Relaxed surfaces of NbLiDy2O6 (R3)

Miller indices refer to the conventional cell with roughly a = 5.5 Å, c = 13.7 Å. A slab's termination, or an adsorbate's site, needn't be the most stable one. Unless it was free, the lattice is the bulk crystal's, which may come from another functional.

A (10-14) slab (8 Dy, 4 Li, 4 Nb and 24 O atoms), relaxed in r2SCAN with the first 17 atoms held:
40
Lattice="5.519 0 0 0 7.9948 0 0 0 26.7001" pbc="T T F"
O 1.07 4.202 11.243
Dy 0 2.153 11.669
Dy 0 6.161 11.654
Li 2.76 0.04 11.819
Nb 2.76 3.83 12.093
O 3.417 5.627 12.323
O 2.076 1.884 12.353
O 4.308 3.08 13.258
O 1.032 7.104 13.442
O 1.894 4.023 13.972
O 3.829 0.017 14.129
Dy 2.76 1.976 14.54
Dy 2.76 5.963 14.555
Li 0 3.85 14.705
Nb 0 7.64 14.979
O 0.657 1.442 15.209
O 4.836 5.694 15.239
O 1.209 7.673 7.768
O 2.14 4.328 8.311
O 3.889 0.488 8.356
Dy 2.755 6.371 8.724
Dy 2.669 2.367 8.865
Nb 0.038 0.015 9.133
Li 0.421 4.379 9.213
O 4.88 6.085 9.406
O 0.68 1.88 9.495
O 1.612 7.173 10.378
O 3.773 3.246 10.561
O 4.714 0.197 11.125
O 1.537 6.879 16.136
O 3.923 3.016 16.201
O 4.716 7.83 16.907
O 1.084 3.859 17.256
Dy 5.421 5.682 17.332
Dy 0.114 1.819 17.438
Li 2.832 7.751 17.393
Nb 2.979 3.374 17.793
O 2.171 1.523 17.889
O 3.376 5.257 17.964
O 4.326 2.806 18.921

A (10-11) slab (6 Dy, 3 Li, 3 Nb and 18 O atoms), relaxed in r2SCAN with the first 10 atoms held:
30
Lattice="5.519 0 0 -2.7595 5.0836 0 0 0 28.1484" pbc="T T F"
O 3.792 1.961 12.209
Dy 0 0.39 12.476
O -0.683 4.864 12.887
O 1.07 2.318 13.29
Nb 2.76 1.53 13.778
O 4.308 0.25 14.311
Dy 0 3.698 14.74
O 3.417 2.878 14.988
O 1.894 0.621 15.435
Li 0 0.063 15.94
O 1.113 0.4 7.729
Dy 0.007 4.073 8.1
O 2.041 3.427 8.411
O 3.811 0.814 8.743
Nb 0.017 0.052 9.189
O -1.149 3.809 9.796
Dy 2.729 2.215 10.206
O 0.656 1.378 10.456
O 1.925 4.195 10.918
Li 0.031 3.618 11.457
O 1.017 3.476 16.843
Dy 2.717 1.931 16.984
O 4.818 1.271 17.307
O -1.67 3.831 17.778
Nb -0.031 3.111 18.501
O 1.507 1.753 18.888
Dy 5.392 0.146 18.964
O 0.582 4.567 19.532
O -0.946 2.074 19.848
Li 2.905 1.291 20.032

A (20-25) slab (12 Dy, 6 Li, 6 Nb and 36 O atoms), relaxed in r2SCAN with the first 24 atoms held:
60
Lattice="5.519 0 0 -2.7595 12.517 0 0 0 27.1365" pbc="T T F"
O 3.792 2.901 11.357
O 0.657 9.501 11.771
Li 0 11.96 11.835
O 1.549 6.806 12.093
Dy 0 1.533 12.176
O 1.07 3.625 12.235
O 2.076 1.114 12.78
Nb 2.76 3.068 12.975
O -0.866 7.559 13.006
Dy 0 5.437 13.086
O -1.727 10.68 13.2
O 3.417 4.763 13.614
Li 2.76 7.222 13.678
O 4.308 2.069 13.936
Dy 0 9.313 14.019
O 1.07 11.404 14.078
O 2.076 8.894 14.623
O 1.894 2.822 14.849
Nb 2.76 10.847 14.819
Dy 2.76 0.699 14.929
O 1.032 5.943 15.043
O 0.657 0.025 15.457
Li 0 2.485 15.522
O -1.211 9.848 15.78
O -1.67 12.508 7.776
O 3.729 0.716 8.573
Dy -0.069 11.249 8.572
O 1.995 10.784 9.065
Nb 5.448 0.114 9.216
O 2.081 4.462 9.397
Dy 2.609 2.47 9.573
O 1.129 7.713 9.589
O 0.583 1.841 9.956
Li 0.331 4.296 10.283
Dy 2.723 6.327 10.321
O -1.668 8.402 10.33
O -1.195 11.607 10.263
O -0.678 5.847 10.898
Nb 0.016 7.81 11.049
Dy 2.717 10.165 11.165
O 1.903 12.326 11.167
Dy 2.746 4.616 15.822
O 3.852 6.673 15.88
O -0.676 4.071 16.363
Dy 2.707 8.404 16.607
O 1.973 10.57 16.747
O 3.925 1.271 16.804
Nb 0.003 6.218 16.788
O 0.644 7.932 17.192
Li 0.099 10.383 17.212
O 1.526 5.115 17.636
Dy -2.625 12.371 17.723
O 1.121 1.862 17.927
O -0.574 11.968 18.166
Dy -0.107 3.617 18.347
Nb 2.986 1.272 18.425
O -0.947 5.751 18.402
Li 2.924 4.98 18.88
O 3.346 3.106 19.011
O 4.372 0.52 19.395

A (01-15) slab (10 Dy, 5 Li, 5 Nb and 30 O atoms), relaxed in r2SCAN with the first 18 atoms held:
50
Lattice="5.519 0 0 2.7595 9.3146 0 0 0 27.3481" pbc="T T F"
Dy 2.76 8.536 11.736
O 7.068 6.717 12.011
O 0.657 1.419 12.247
Li 2.76 5.088 12.194
O 4.653 5.705 12.624
Dy 2.76 1.844 12.99
Nb 5.519 7.523 13.138
O 6.551 9.149 13.207
O 2.076 3.911 13.711
O 3.829 8.176 13.797
Dy 5.519 4.448 14.213
O 4.308 2.629 14.488
Li 5.519 1 14.671
O 6.176 6.646 14.724
O 1.894 1.617 15.101
Dy 2.76 7.071 15.467
Nb 2.76 3.436 15.616
O 3.792 5.061 15.684
O 2.279 4.757 7.364
O 3.283 7.901 7.365
Dy 0.207 0.654 8.067
Nb 2.529 6.39 8.17
O 4.84 2.576 8.62
O 6.473 6.994 8.875
Dy 2.868 3.362 9.056
O 1.783 1.405 9.231
O 3.477 5.594 9.601
Li 5.665 9.107 9.862
O 4.843 0.375 9.989
O 6.616 3.839 10.501
Nb 5.555 2.274 10.628
Dy 5.497 5.906 10.608
O 3.899 2.947 11.135
O 4.797 7.997 11.107
O 7.54 9.091 16.041
O 6.554 4.05 16.192
Dy 2.766 0.319 16.727
O 4.266 7.868 16.923
O 3.446 2.604 17.126
Li 5.446 6.438 17.505
O 7.376 6.817 17.51
Dy 5.642 3.195 18.057
O 1.06 1 18.162
Nb 2.71 8.697 18.196
O 3.894 0.302 18.641
O 4.724 5.039 18.588
Dy 2.771 5.564 19.067
Li 2.518 1.843 19.165
O 1.797 3.637 19.289
O 3.106 7.71 19.677
